Relaxed surfaces of ScS (Fm-3m)

Miller indices refer to the conventional cell with roughly a = 5.2 Å. A slab's termination, or an adsorbate's site, needn't be the most stable one. Unless it was free, the lattice is the bulk crystal's, which may come from another functional.

A (100) slab with H added as an adsorbate (HS6Sc6), relaxed in RPBE with the first 8 atoms held:
13
Lattice="3.7248 3.7248 0 -3.7248 3.7248 0 0 0 20.1677" pbc="T T F"
S 0 0 6.021
S 0 3.725 6.021
Sc -1.862 1.862 6.397
Sc 1.862 1.862 6.397
Sc 0 0 8.834
S -1.862 1.862 8.834
S 1.862 1.862 8.834
Sc 0 3.725 8.834
Sc -1.862 5.585 11.314
S 0 3.722 11.52
S 0 7.447 11.52
Sc 1.862 5.584 11.56
H 1.862 5.585 13.381

A (100) slab with H added as an adsorbate (HS6Sc6), relaxed in RPBE with the first 8 atoms held:
13
Lattice="3.7248 3.7248 0 -3.7248 3.7248 0 0 0 20.1677" pbc="T T F"
S 0 0 6.021
S 0 3.725 6.021
Sc -1.862 1.862 6.397
Sc 1.862 1.862 6.397
Sc 0 0 8.834
S -1.862 1.862 8.834
S 1.862 1.862 8.834
Sc 0 3.725 8.834
S 0 3.974 11.431
S 0 7.202 11.431
Sc -1.541 1.863 11.451
Sc 1.541 1.863 11.451
H 0 1.863 12.835

A (100) slab with OH added as an adsorbate (HOS6Sc6), relaxed in RPBE with the first 8 atoms held:
14
Lattice="3.7248 3.7248 0 -3.7248 3.7248 0 0 0 20.1677" pbc="T T F"
S 0 0 6.021
S 0 3.725 6.021
Sc -1.862 1.862 6.397
Sc 1.862 1.862 6.397
Sc 0 0 8.834
S -1.862 1.862 8.834
S 1.862 1.862 8.834
Sc 0 3.725 8.834
Sc 1.862 5.586 11.287
S 0 3.724 11.516
S 0 7.448 11.516
Sc 1.861 1.861 11.921
O 1.862 1.862 13.788
H 1.794 1.839 14.747
